Relaxed surfaces of KNbO3 (Pm-3m)

Miller indices refer to the conventional cell with roughly a = 4.0 Å. A slab's termination, or an adsorbate's site, needn't be the most stable one. Unless it was free, the lattice is the bulk crystal's, which may come from another functional.

A (211) slab (7 K, 7 Nb and 21 O atoms), relaxed in r2SCAN with the first 13 atoms held:
35
Lattice="5.6514 0 0 0 6.9215 0 0 0 26.9799" pbc="T T F"
Nb 0 1.154 11.859
K 0 4.614 11.859
O 2.826 4.614 11.859
O 1.413 0 12.674
O 4.239 0 12.674
O 0 2.307 13.49
K 2.826 2.307 13.49
Nb 2.826 5.768 13.49
O 1.413 4.614 14.306
O 4.239 4.614 14.306
K 0 0 15.121
O 2.826 0 15.121
Nb 0 3.461 15.121
O 5.65 6.38 7.249
K 5.649 2.048 8.014
O 2.827 2.091 8.715
Nb 0.001 5.586 8.815
O 1.48 4.517 9.195
O 4.176 4.515 9.197
O 0 0.02 10.129
Nb 2.826 3.231 10.082
K 2.826 6.813 10.242
O 1.384 2.279 11.036
O 4.27 2.28 11.035
O 1.384 2.336 15.944
O 4.27 2.334 15.945
K 2.826 4.723 16.738
Nb 2.826 1.384 16.898
O 0 4.594 16.851
O 1.48 0.098 17.785
O 4.176 0.099 17.783
Nb 0.001 5.95 18.165
O 2.827 2.523 18.265
K 5.649 2.566 18.966
O 5.65 5.156 19.731

A (211) slab (7 K, 7 Nb and 21 O atoms), relaxed in r2SCAN with the first 15 atoms held:
35
Lattice="5.6514 0 0 0 6.9215 0 0 0 26.1642" pbc="T T F"
Nb 0 1.154 11.043
K 0 4.614 11.043
O 2.826 4.614 11.043
O 1.413 0 11.859
O 4.239 0 11.859
O 0 2.307 12.674
K 2.826 2.307 12.674
Nb 2.826 5.768 12.674
O 1.413 4.614 13.49
O 4.239 4.614 13.49
K 0 0 14.306
O 2.826 0 14.306
Nb 0 3.461 14.306
O 1.413 2.307 15.121
O 4.239 2.307 15.121
K 0 2.189 7.291
O 2.826 2.12 7.891
Nb 0 5.562 8.076
O 1.482 4.536 8.315
O 4.169 4.536 8.315
O 0 0.1 9.223
Nb 2.826 3.221 9.3
K 2.826 6.825 9.431
O 1.382 2.296 10.206
O 4.269 2.296 10.206
O 0 4.582 16.046
K 2.826 4.693 15.97
Nb 2.826 1.359 16.096
O 1.432 0.064 16.928
O 4.22 0.064 16.928
Nb 0 5.881 17.381
O 2.826 2.467 17.483
K 0 2.517 18.274
O 0.749 5.059 19
O 4.902 5.059 19

A (210) slab (12 K, 12 Nb and 36 O atoms), relaxed in r2SCAN with the first 24 atoms held:
60
Lattice="7.9923 0 0 0 8.9357 0 0 0 26.2828" pbc="T T F"
O 1.998 2.681 11.354
O 5.994 2.681 11.354
K 0 7.149 11.354
K 3.996 7.149 11.354
O 0 0.894 12.248
Nb 1.998 0.894 12.248
O 3.996 0.894 12.248
Nb 5.994 0.894 12.248
O 1.998 5.361 12.248
O 5.994 5.361 12.248
K 0 3.574 13.141
K 3.996 3.574 13.141
O 1.998 8.042 13.141
O 5.994 8.042 13.141
O 1.998 1.787 14.035
O 5.994 1.787 14.035
O 0 6.255 14.035
Nb 1.998 6.255 14.035
O 3.996 6.255 14.035
Nb 5.994 6.255 14.035
K 0 0 14.929
K 3.996 0 14.929
O 1.998 4.468 14.929
O 5.994 4.468 14.929
O 6.917 8.007 7.46
O 1.347 8.917 7.543
K 7.926 5.244 7.63
K 3.941 2.336 8.054
O 4.059 8.37 8.193
O 6.093 3.546 8.68
O 1.845 3.583 8.682
Nb 5.812 7.91 8.803
Nb 2.253 8.065 8.764
K 0.035 1.764 9.211
O 1.814 6.314 9.218
O 5.941 6.222 9.47
O 6.165 0.065 10.309
Nb 2.04 4.32 10.321
Nb 6.038 4.293 10.336
O 1.978 0.026 10.379
O 3.951 4.508 10.36
O 7.958 4.539 10.453
O 3.961 2.61 15.83
O 7.947 2.64 15.922
Nb 2.042 2.855 15.946
O 5.975 7.123 15.903
Nb 6.036 2.828 15.962
O 2.169 7.084 15.974
O 1.945 0.926 16.813
O 5.81 0.835 17.065
K 4.031 5.384 17.072
Nb 6.249 8.019 17.518
Nb 1.815 8.174 17.479
O 2.097 3.603 17.602
O 5.841 3.565 17.601
O 0.062 7.714 18.09
K 7.937 4.813 18.229
K 3.93 1.905 18.653
O 5.343 7.168 18.74
O 2.921 8.077 18.823

A (100) slab (8 K, 8 Nb and 24 O atoms), relaxed in r2SCAN with the first 16 atoms held:
40
Lattice="5.6514 0 0 0 5.6514 0 0 0 31.5446" pbc="T T F"
Nb 2.826 0 13.774
O 1.413 1.413 13.774
O 4.239 1.413 13.774
Nb 0 2.826 13.774
O 1.413 4.239 13.774
O 4.239 4.239 13.774
K 0 0 15.772
O 2.826 0 15.772
O 0 2.826 15.772
K 2.826 2.826 15.772
Nb 2.826 0 17.77
O 1.413 1.413 17.77
O 4.239 1.413 17.77
Nb 0 2.826 17.77
O 1.413 4.239 17.77
O 4.239 4.239 17.77
K 0 0 7.63
O 2.826 0 7.702
Nb 2.826 0 9.463
O 1.357 1.434 9.6
O 4.294 1.434 9.6
O 1.357 4.217 9.6
O 4.294 4.217 9.6
Nb 0 2.826 9.901
K 0 0 11.745
O 0 2.826 11.734
K 2.826 2.826 11.72
O 2.826 0 11.824
O 0 2.826 19.72
K 0 0 19.824
O 2.826 0 19.811
K 2.826 2.826 19.799
Nb 2.826 0 21.644
O 1.469 1.391 21.945
O 4.183 1.391 21.945
O 1.469 4.26 21.945
O 4.183 4.26 21.945
Nb 0 2.826 22.081
O 0 2.826 23.843
K 2.826 2.826 23.915

A (110) slab (5 K, 5 Nb and 15 O atoms), relaxed in r2SCAN with the first 13 atoms held:
25
Lattice="3.9961 0 0 0 5.6514 0 0 0 29.6885" pbc="T T F"
K 0 0 12.019
O 0 2.826 12.019
Nb 1.998 2.826 12.019
O 1.998 1.413 13.431
O 1.998 4.239 13.431
O 0 0 14.844
Nb 1.998 0 14.844
K 0 2.826 14.844
O 1.998 1.413 16.257
O 1.998 4.239 16.257
K 0 0 17.67
O 0 2.826 17.67
Nb 1.998 2.826 17.67
O 1.998 1.092 7.877
K 0 2.687 8.774
O 0 5.348 9.212
Nb 1.998 0.04 9.298
O 1.998 3.893 10.432
O 1.998 1.223 10.712
O 1.998 1.223 18.976
O 1.998 3.893 19.257
Nb 1.998 0.04 20.39
O 0 5.348 20.476
K 0 2.687 20.915
O 1.998 1.092 21.811
